Relaxed structures: amorphous Si94B6 oxynitride with 35% N

A learned potential made each cell by melting and quenching, and DFT then relaxed it at 0 K.

A cell of the glass, with its volume free (B2N22O40Si35), relaxed in r2SCAN+rVV10:
99
Lattice="10.8888 0 0 0 10.8888 0 0 0 10.8888" pbc="T T T"
Si 9.208 4.995 0.26
Si 4.498 7.663 0.283
N 4.812 5.978 0.446
Si 4.253 4.375 0.47
O 7.718 5.67 0.51
O 6.124 7.964 0.454
O 8.589 10.86 0.555
O 3.873 1.078 0.805
O 9.499 3.49 0.873
O 10.317 5.919 1.046
O 2.749 4.32 1.148
Si 6.398 6.431 1.068
O 5.498 3.628 1.232
O 3.715 8.487 1.413
O 6.208 0.001 1.795
Si 7.771 0.477 1.919
Si 4.676 0.541 2.163
N 7.638 2.176 2.244
Si 9.09 3.107 2.413
Si 2.362 5.065 2.518
O 1.966 6.634 2.496
Si 6.12 2.951 2.575
Si 10.399 5.593 2.658
N 6.336 6.402 2.797
Si 3.343 8.768 2.923
N 8.937 4.761 2.996
N 4.878 1.933 3.15
N 0.837 4.533 3.122
O 3.816 5.119 3.241
O 8.728 10.834 3.154
N 10.293 2.204 3.303
O 1.746 8.84 3.333
N 3.905 10.33 3.284
O 10.518 7.01 3.478
Si 7.502 5.431 3.632
O 2.152 2.281 3.654
O 6.534 4.07 3.673
Si 1.185 7.386 3.748
Si 4.875 6.222 3.822
O 4.103 7.666 3.892
Si 0.747 3.059 3.989
Si 9.683 0.825 4.178
Si 3.638 2.185 4.307
O 10.861 10.835 4.9
N 8.001 6.303 5.044
Si 3.769 10.413 5.024
O 3.881 3.463 5.209
O 8.839 1.502 5.336
O 1.521 6.969 5.312
N 5.269 5.565 5.36
O 3.725 1.053 5.456
O 0.726 3.313 5.612
O 8.51 3.967 5.584
O 2.359 9.829 5.599
O 6.373 2.618 5.717
O 5.079 9.683 5.675
Si 5.32 3.841 5.815
B 8.405 5.221 5.923
Si 0.861 10.182 6.121
Si 7.877 2.368 6.316
Si 7.64 7.322 6.4
Si 0.833 7.103 6.812
N 0.111 8.737 6.756
N 8.289 8.865 6.783
Si 5.149 5.931 7.037
N 6.068 7.393 7.014
O 7.506 0.861 7.145
Si 0.854 3.894 7.145
Si 5.236 8.875 7.072
N 0.093 5.513 7.216
O 8.359 5.924 7.236
O 0.972 0.335 7.375
N 5.273 4.235 7.464
O 3.73 8.618 7.513
O 2.42 3.905 7.623
Si 7.641 10.26 7.572
O 8.264 3.12 7.717
Si 9.676 8.712 7.867
O 1.654 7.307 8.199
N 6.113 9.822 8.206
N 0.095 2.741 8.259
N 3.947 6.047 8.262
Si 3.819 4.301 8.399
Si 9.712 5.929 8.362
Si 3.184 7.498 8.535
Si 0.894 1.252 8.723
O 8.942 10.179 8.741
B 5.474 0.015 8.768
Si 9.384 3.083 8.842
N 9.719 7.47 8.904
N 4.936 1.034 9.266
O 2.3 1.429 9.474
N 9.426 4.691 9.492
O 8.818 1.868 9.767
O 0.022 0.408 9.858
N 3.941 3.503 9.927
O 3.571 8.114 9.954
Si 9.316 0.383 10.066
Si 3.745 1.747 10.154
